Relaxed structures: amorphous Zn71Ge19Sn10 oxide

A learned potential made each cell by melting and quenching, and DFT then relaxed it at 0 K.

A cell of the glass, with its volume free (Ge8O54Sn4Zn30), relaxed in r2SCAN+rVV10:
96
Lattice="10.5221 0 0 0 10.5221 0 0 0 10.5221" pbc="T T T"
O 2.835 7.533 0.024
Zn 8.397 3.106 0.091
Ge 5.383 0.953 0.284
O 3.713 4.7 0.601
O 5.85 7.216 0.599
O 6.451 10.223 0.907
Ge 1.37 7.269 0.989
Zn 2.798 2.867 1.235
Zn 4.153 6.502 1.211
O 4.746 2.235 1.279
Zn 5.493 4.011 1.291
Zn 2.773 9.908 1.435
O 1.847 1.071 1.494
Zn 9.543 5.605 1.468
O 8.763 7.407 1.594
Sn 10.448 1.224 1.841
O 9.371 10.109 1.827
O 0.945 5.847 1.869
O 8.928 2.597 2.035
O 1.28 8.661 2.023
Zn 6.997 6.931 2.249
O 3.973 8.779 2.531
Zn 7.581 10.324 2.469
O 5.661 5.457 2.693
Zn 10.021 8.563 2.829
O 1.752 3.375 2.944
O 8.487 5.159 3.042
O 5.489 0.577 3.367
O 6.729 8.6 3.394
Ge 8.423 3.452 3.519
Zn 1.572 5.193 3.582
O 3.293 6.187 3.602
O 6.698 3.129 3.737
Ge 5.145 9.402 3.669
O 0.174 1.319 3.914
Ge 4.662 5.174 4.135
Zn 2.904 8.01 4.144
O 7.984 0.83 4.249
Ge 1.625 2.251 4.307
O 9.422 7.791 4.405
Ge 6.397 1.571 4.521
O 4.233 3.564 4.564
O 2.947 1.148 4.721
Zn 9.285 5.8 4.81
O 1.533 8.993 4.86
O 9.282 3.632 5.028
Zn 7.694 8.36 5.076
O 0.724 5.832 5.171
O 4.56 8.94 5.231
Zn 9.287 0.481 5.67
O 5.167 5.97 5.656
Zn 0.396 7.772 5.691
O 1.833 3.127 5.888
O 5.702 1.537 6.106
O 7.861 6.569 6.098
Zn 2.045 10.357 6.052
Sn 3.804 2.393 6.24
O 8.06 9.597 6.446
Zn 1.245 4.822 6.73
O 0.332 0.393 6.786
Ge 6.553 5.652 6.795
Zn 8.921 3.262 6.915
Zn 4.549 9.635 7.108
O 7.133 4.06 7.186
Zn 3.921 6.573 7.308
O 3.333 0.715 7.354
O 3.082 8.315 7.426
O 10.506 7.559 7.544
O 8.629 1.527 7.687
Zn 8.521 8.222 7.706
O 4.272 3.621 7.753
O 10.32 4.219 7.877
Zn 7.15 0.222 8.051
O 2.293 5.815 8.156
O 5.612 6.197 8.177
O 5.927 9.282 8.33
Zn 6 3.26 8.587
Sn 10.118 0.449 8.651
Sn 1.621 7.932 8.686
Zn 9.733 5.817 8.832
O 8.213 6.929 9.113
Zn 2.69 0.85 9.206
Zn 3.219 4.396 9.242
O 8.736 9.68 9.19
O 1.27 9.934 9.276
O 6.233 1.534 9.375
Zn 0.485 3.399 9.567
O 2.236 2.713 9.747
Zn 6.7 6.02 9.824
O 0.257 7.333 10.128
Zn 5.631 8.829 10.12
O 9.963 1.731 10.285
O 6.763 4.123 10.328
O 9.707 4.554 10.435
O 3.984 10.422 10.401
Zn 8.913 8.34 10.495

A cell of the glass, with its volume free (Ge8O57Sn5Zn31), relaxed in r2SCAN+rVV10:
101
Lattice="10.8785 0 0 0 10.8785 0 0 0 10.8785" pbc="T T T"
O 0.599 5.467 0.152
Zn 6.555 6.038 0.202
O 4.561 1.59 0.311
Zn 9.227 2.367 0.305
Zn 0.466 10.729 0.32
Zn 3.156 0.187 0.621
O 5.453 4.484 0.57
Zn 6.152 0.711 0.93
Zn 9.791 7.493 1.034
O 6.029 7.691 1.079
O 7.721 1.809 1.33
O 8.5 8.988 1.287
O 0.011 3.048 1.475
O 3.348 3.633 1.702
Ge 10.866 4.814 1.679
O 9.304 5.638 1.696
O 0.359 8.044 2.104
Ge 6.949 8.741 2.145
O 0.25 0.267 2.177
O 6.022 10.226 2.237
O 3.236 10.638 2.402
Sn 4.956 4.39 2.637
O 0.981 5.166 3.04
O 6.392 5.654 3.042
Zn 10.475 1.932 3.1
Ge 7.467 2.193 3.068
O 5.804 2.681 3.163
Zn 1.466 7.05 3.225
Zn 10.85 9.54 3.203
Zn 8.296 5.161 3.273
Zn 2.23 3.712 3.384
Zn 1.96 0.614 3.455
O 8.808 3.254 3.457
O 3.398 7.239 3.507
Zn 3.502 9.145 3.525
O 7.113 8.48 3.885
O 7.597 0.787 4.089
O 1.463 2.249 4.272
O 3.719 4.708 4.286
O 1.688 9.706 4.403
Zn 6.232 10.325 4.396
O 10.259 0.9 4.748
Zn 6.464 6.772 4.695
O 8.277 5.984 5.011
O 10.031 8.918 5.014
Ge 3.378 6.283 5.116
O 4.47 10.069 5.064
Zn 8.913 10.504 5.171
O 1.613 6.842 5.35
O 10.611 4.101 5.747
O 4.854 7.14 5.727
Zn 9.034 7.499 5.883
Sn 0.231 2.168 6.048
Zn 8.675 4.286 6.053
Sn 0.937 9.153 6.125
O 7.049 3.239 6.164
Zn 7.663 1.515 6.339
O 7.333 10.53 6.352
Zn 0.556 5.672 6.509
Ge 4.16 9.893 6.761
O 3.384 5.502 6.914
O 9.418 1.905 7.191
O 2.7 8.918 7.158
O 0.624 10.845 7.242
O 10.836 7.85 7.35
O 1.677 2.474 7.389
O 7.814 7.701 7.362
O 6.163 5.449 7.549
O 3.969 0.538 7.612
Zn 5.953 3.53 7.629
O 9.064 5.458 7.655
O 5.246 8.898 7.733
Zn 2.488 4.084 7.846
Sn 4.708 6.857 7.812
Zn 7.184 9.452 7.942
Zn 2.112 0.822 8.304
O 0.927 5.363 8.403
Ge 7.542 6.257 8.378
Zn 9.924 0.656 8.491
O 9.053 9.685 8.763
Ge 10.34 8.502 8.917
O 5.092 2.812 9.091
Zn 2.59 8.847 9.25
Zn 4.996 0.727 9.279
Sn 10.036 5.17 9.413
O 3.424 7.081 9.38
O 6.17 7.154 9.375
O 10.214 3.252 9.793
O 2.783 3.875 9.927
O 7.964 5.32 9.911
O 9.734 7.204 9.921
O 0.784 9.205 9.851
Zn 2.168 5.818 9.953
O 6.562 10.494 9.96
O 3.906 9.907 10.133
O 1.809 1.031 10.255
O 9.738 0.654 10.424
Zn 5.436 8.765 10.374
Zn 1.126 2.822 10.5
Ge 4.309 3.302 10.725
Zn 8.361 10.221 10.654

A cell of the glass, with its volume free (Ge9O57Sn4Zn31), relaxed in r2SCAN+rVV10:
101
Lattice="10.975 0 0 0 10.975 0 0 0 10.975" pbc="T T T"
Zn 5.276 4.941 0.205
O 10.5 9.144 0.151
Zn 2.713 10.564 0.173
Sn 10.289 0.129 0.289
O 6.773 6.073 0.432
O 6.736 1.376 0.749
O 9.716 5.745 0.771
O 4.192 3.484 0.992
Ge 6.399 7.755 0.971
O 3.785 0.803 1.08
Zn 9.668 7.718 1.128
O 0.256 1.583 1.286
O 1.279 7.144 1.443
Zn 3.239 7.501 1.393
O 8.548 3.188 1.577
Zn 1.261 5.23 1.61
O 7.859 8.195 1.776
O 9.095 10.875 1.983
Ge 9.387 4.617 2.142
O 5.044 7.853 2.072
Zn 7.727 1.352 2.457
Ge 3.978 3.939 2.664
O 10.967 4.139 2.786
O 5.251 5.112 2.822
Zn 4.596 0.845 2.892
Zn 10.542 2.096 2.975
O 2.525 4.826 3.013
O 10.044 8.043 3.078
Zn 1.03 8.169 3.138
Ge 9.64 9.81 3.334
O 8.572 5.472 3.385
O 0.365 10.174 3.541
O 3.149 10.737 3.504
O 2.94 7.834 3.631
O 6.309 0.939 3.747
O 3.898 2.547 3.714
Zn 8.169 7.504 3.733
Zn 6.868 4.819 3.804
Zn 4.859 6.853 3.809
O 8.99 1.847 4.182
Zn 1.541 3.759 4.331
O 8.328 9.497 4.435
Ge 3.442 9.318 4.457
Zn 1.567 0.278 4.646
O 6.67 6.755 4.609
O 0.792 2.022 4.657
Zn 6.724 10.416 4.926
O 5.101 9.26 5.063
Zn 7.295 2.129 5.235
O 6.298 3.78 5.323
Zn 4.446 3.096 5.487
O 2.19 9.587 5.655
Zn 10.19 1.755 5.75
O 2.733 4.116 5.825
O 4.482 6.37 5.879
Zn 6.586 5.776 6.251
O 7.193 0.605 6.511
Zn 5.24 8.088 6.585
Ge 3.099 5.599 6.671
O 1.784 6.744 6.707
O 9.668 8.051 6.734
O 10.354 0.32 7.101
O 8.943 2.591 7.172
O 4.704 2.391 7.251
O 10.216 5.15 7.268
O 6.843 7.471 7.407
Zn 2.608 9.152 7.471
O 2.568 0.335 7.622
O 7.219 4.802 7.789
Sn 0.08 7.009 7.763
Sn 8.579 0.605 7.929
Ge 8.881 4.209 7.855
Ge 8.356 8.138 7.9
O 3.808 5.118 8.238
O 4.36 8.773 8.155
Ge 3.772 1.346 8.302
Zn 5.474 3.916 8.253
Zn 0.756 10.796 8.319
O 0.947 8.796 8.455
O 7.876 9.749 8.525
Zn 5.93 9.812 9.033
O 9.139 7.164 9.164
O 5.075 0.537 9.278
O 0.886 6.273 9.472
O 3.271 2.341 9.699
O 9.045 4.095 9.65
Zn 2.598 5.117 9.784
Zn 4.21 7.741 9.774
O 9.059 1.071 9.874
O 6.076 3.422 10.032
O 1.092 0.355 10.175
Zn 10.758 4.849 10.229
Zn 8.192 5.88 10.217
Zn 1.056 8.097 10.444
O 5.931 8.531 10.457
Zn 7.952 2.64 10.733
O 2.853 8.77 10.837
Sn 5.01 1.879 10.913
O 3.823 6.191 10.853
Zn 1.645 2.187 10.967
O 1.392 4.094 10.953

A cell of the glass, with its volume free (Ge8O55Sn4Zn31), relaxed in r2SCAN+rVV10:
98
Lattice="10.601 0 0 0 10.601 0 0 0 10.601" pbc="T T T"
Zn 3.661 2.648 0.146
O 0.726 6.73 0.113
O 5.402 7.696 0.527
O 8.363 4.525 0.599
Zn 4.663 5.785 0.574
Ge 7.116 8.155 0.705
O 4.192 10.523 0.671
O 8.617 1.883 0.799
O 9.987 9.008 0.903
Ge 1.145 9.472 0.867
O 7.315 9.907 1.043
O 0.718 0.553 1.317
Sn 9.189 0.166 1.463
Sn 7.045 3.231 1.482
O 2.835 5.542 1.468
Zn 4.093 8.801 1.817
O 7.842 7.104 1.883
O 3.314 2.444 2.031
O 5.63 4.679 1.982
Zn 1.393 6.72 1.963
O 2.128 8.573 1.986
Zn 9.212 5.275 2.142
Zn 4.689 1.097 2.225
Zn 1.727 1.53 2.728
O 6.451 1.726 2.655
Zn 3.654 4.233 2.688
Zn 6.33 6.231 3.002
O 10.422 6.415 3.033
O 4.556 7.156 3.123
O 8.292 3.74 3.177
O 4.474 10.135 3.328
O 9.387 0.462 3.476
Zn 8.799 7.713 3.509
O 0.834 2.98 3.573
Zn 9.669 2.5 3.777
O 6.928 8.648 4.035
O 1.563 0.052 4.146
Zn 7.09 2.282 4.432
O 3.119 4.936 4.427
O 7.724 6.193 4.39
Ge 5.768 9.858 4.428
Ge 3.736 6.588 4.567
Ge 10.528 10.245 4.631
O 10.091 8.553 4.685
Zn 0.633 6.896 4.834
O 5.588 3.384 4.985
Zn 1.573 3.786 5.13
Zn 8.845 4.763 5.185
O 6.703 0.531 5.261
O 2.44 7.551 5.282
Zn 2.792 0.223 5.643
O 2.98 2.189 5.622
O 8.747 2.695 5.586
O 0.144 5.184 5.624
Zn 6.95 7.445 5.667
O 5.025 6.68 5.797
O 4.727 9.706 5.937
Zn 5.961 4.999 6.031
Ge 4.493 2.759 6.226
O 10.345 0.273 6.264
O 7.695 5.246 6.764
Zn 3.481 8.347 6.832
O 4.509 4.21 7.231
O 6.95 8.571 7.184
Sn 6.213 10.589 7.199
Sn 9.36 1.795 7.28
O 0.625 3.036 7.354
O 2.544 10.009 7.372
O 5.375 1.824 7.458
Zn 0.278 5.095 7.542
O 8.066 0.35 7.908
Zn 8.642 9.025 8.025
Zn 0.723 9.966 7.957
Zn 3.711 5.597 8.227
O 10.362 8.336 8.284
O 1.816 5.795 8.377
Ge 7.959 4.86 8.465
O 3.982 7.477 8.477
O 8.453 3.114 8.589
O 9.497 5.587 8.81
Zn 5.81 7.936 8.819
O 10.592 1.024 8.855
Ge 1.255 2.286 8.871
O 5.431 10.001 8.945
Zn 5.458 3.443 8.953
Zn 1.664 7.565 9.102
O 2.882 1.744 9.173
O 6.416 5.168 9.188
Zn 3.473 10.389 9.311
O 7.773 7.905 9.693
O 3.882 4.445 9.923
Zn 9.675 7.221 9.897
O 1.841 9.369 9.86
O 0.84 3.384 10.193
Zn 9.535 3.25 10.33
Zn 1.851 5.073 10.369
Zn 5.994 0.404 10.557
O 5.814 2.372 10.58

A cell of the glass, with its volume free (Ge8O57Sn5Zn31), relaxed in r2SCAN+rVV10:
101
Lattice="10.7297 0 0 0 10.7297 0 0 0 10.7297" pbc="T T T"
Zn 9.145 8.401 0.137
Zn 5.893 10.357 0.369
O 5.884 3.639 0.533
Zn 1.552 8.654 0.451
O 5.324 6.548 0.554
O 0.64 4.881 0.761
O 7.675 7.162 0.798
O 7.874 9.883 0.863
O 8.064 1.907 1.105
Ge 9.017 0.419 1.191
O 8.641 4.623 1.225
O 10.633 7.976 1.24
Zn 6.862 5.423 1.409
O 1.578 2.061 1.515
Zn 2.124 4.122 1.659
Zn 10.08 5.936 1.706
O 2.587 9.757 1.722
O 5.392 9.239 1.836
Zn 7.066 8.387 2.246
Zn 4.985 3.394 2.29
O 4.604 1.398 2.497
Ge 3.843 8.845 2.549
Zn 8.323 3.262 2.553
O 3.464 7.135 2.617
Zn 2.737 0.782 2.662
O 9.678 0.549 2.796
Zn 0.273 2.028 3.04
O 5.94 4.986 3.064
O 3.366 4.203 3.199
Zn 10.507 8.346 3.193
O 8.524 8.727 3.437
O 6.821 2.567 3.577
O 10.034 6.341 3.6
O 9.768 3.253 3.788
Ge 5.6 1.346 3.976
Sn 4.432 5.986 3.982
O 1.721 1.456 4.214
O 3.818 9.562 4.187
Zn 8.476 10.509 4.186
O 5.988 7.388 4.317
O 6.522 10.66 4.448
Zn 8.281 7.153 4.488
O 0.709 9.263 4.524
Zn 2.789 2.985 4.875
Zn 6.631 4.063 4.919
O 1.382 4.618 5.048
Sn 10.026 4.819 5
Zn 5.533 9.12 5.056
O 4.638 2.083 5.236
Zn 2.358 8.742 5.202
Zn 0.623 0.282 5.329
O 8.073 5.371 5.288
O 2.988 6.853 5.403
O 9.423 0.405 5.756
O 5.11 5.187 5.8
Ge 1.687 5.915 6.193
Zn 8.873 2.129 6.256
O 10.718 6.421 6.345
O 7.177 2.897 6.447
Zn 6.519 6.667 6.362
O 8.275 7.92 6.365
O 10.021 3.601 6.637
O 2.622 2.979 6.883
O 5.418 8.395 6.92
Zn 5.695 1.811 7.016
Zn 8.765 9.766 7.042
O 2.383 8.694 7.212
O 1.214 0.486 7.253
Zn 3.997 4.388 7.281
O 4.577 0.244 7.426
Zn 0.845 3.13 7.598
Zn 3.725 7.449 7.648
O 7.207 10.706 7.601
Zn 3.01 1.269 7.716
O 2.381 5.615 7.785
Sn 9.324 7.01 7.844
O 10.362 8.881 7.893
Zn 7.088 4.101 7.981
Ge 5.769 9.827 7.983
Ge 1.188 9.645 8.069
O 7.359 6.01 8.16
O 5.243 3.354 8.298
O 4.773 6.367 8.833
O 10.148 5.826 9.188
O 8.274 8.218 9.165
O 0.352 2.87 9.426
O 8.099 3.215 9.395
O 3.008 1.616 9.65
O 5.591 9.041 9.573
Sn 6.586 7.216 9.729
O 1.62 10.009 9.732
Zn 1.244 5.647 9.758
Zn 4.322 2.944 9.967
O 5.913 1.201 10.078
Zn 9.704 4.107 10.249
O 2.471 7.16 10.261
Sn 1.208 1.34 10.374
Ge 3.887 6.13 10.4
Ge 7.007 2.477 10.517
O 10.236 0.329 10.711
O 3.249 4.517 10.656

A cell of the glass, with its volume free (Ge9O57Sn4Zn31), relaxed in r2SCAN+rVV10:
101
Lattice="10.7013 0 0 0 10.7013 0 0 0 10.7013" pbc="T T T"
O 9.654 7.454 0.219
Zn 9.788 2.845 0.414
O 7.584 5.072 0.442
O 0.562 1.375 0.541
O 5.825 0.77 0.6
O 3.752 2.258 0.554
O 10.352 4.745 0.649
O 6.644 7.7 0.686
O 2.487 4.548 0.913
Zn 9.022 9.142 0.891
O 2.659 10.248 0.95
Zn 5.952 9.53 1.112
Zn 7.806 0.966 1.178
Ge 1.189 0.136 1.847
Zn 4.093 0.761 1.839
O 8.64 2.495 1.983
Sn 3.935 3.74 2.027
Zn 5.816 6.521 2.002
O 10.578 9.668 2.005
O 3.838 7.143 2.089
O 7.657 9.885 2.108
O 5.678 4.612 2.165
Zn 7.595 4.16 2.442
Zn 10.665 5.536 2.39
O 8.685 5.843 2.875
O 1.242 1.552 2.966
O 5.08 10.042 2.981
Zn 3.567 8.889 3.117
Zn 10.184 2.351 3.186
O 1.15 6.837 3.246
O 4.121 2.193 3.339
Ge 2.87 6.446 3.404
O 2.009 9.927 3.458
O 0.235 4.069 3.592
O 6.57 7.423 3.644
O 3.214 4.756 3.714
Zn 0.352 8.701 3.677
Sn 7.107 9.461 3.973
O 6.959 0.778 4.312
Ge 8.279 6.762 4.308
O 7.529 3.596 4.415
O 8.891 8.473 4.358
Zn 5.01 0.719 4.469
Zn 1.721 0.769 4.638
O 3.517 7.511 4.694
O 9.593 1.448 4.84
Ge 7.952 2.021 5.075
Zn 3.773 3.29 5.118
O 9.893 6.226 5.24
Sn 0.556 4.615 5.412
Zn 5.526 7.279 5.435
O 5.982 9.229 5.644
O 0.751 8.742 5.691
O 7.398 6.345 5.833
O 2.004 3.354 5.912
O 4.23 1.368 6.046
Zn 7.008 4.391 6.16
Ge 0 7.319 6.358
O 1.357 0.689 6.456
O 5.016 4.002 6.46
Zn 10.453 1.836 6.644
O 9.977 3.711 6.609
O 1.368 6.191 6.6
Zn 2.924 7.579 6.634
O 7.476 2.277 6.753
O 4.598 6.674 7.017
Zn 3.085 0.377 7.23
Zn 5.594 2.157 7.246
Zn 0.161 9.92 7.201
Zn 5.607 9.489 7.543
O 9.795 7.929 7.715
O 3.488 9.184 7.665
O 9.635 0.563 7.839
Zn 2.09 3.465 7.795
Zn 7.967 6.717 7.797
Ge 4.849 5.185 7.929
O 6.679 5.065 8.082
O 6.002 0.477 8.508
Zn 9.818 3.805 8.519
O 6.733 8.097 8.489
O 3.277 4.654 8.588
Zn 7.931 0.93 8.714
O 9.278 5.64 8.907
O 0.817 2.915 9.056
O 0.894 9.728 9.118
O 3.385 0.702 9.193
O 5.435 2.905 9.167
Zn 0.19 7.833 9.452
O 8.558 2.706 9.573
Zn 10.455 0.544 9.663
Zn 7.008 3.931 9.684
O 4.905 6.082 9.734
Sn 2.811 9.383 9.694
O 2.075 7.475 9.789
Ge 4.929 1.368 9.854
Ge 5.773 7.586 9.858
Zn 2.938 5.828 10.225
O 4.703 8.967 10.267
O 8.676 10.687 10.417
Zn 1.921 2.826 10.647
Ge 9.094 5.801 10.666
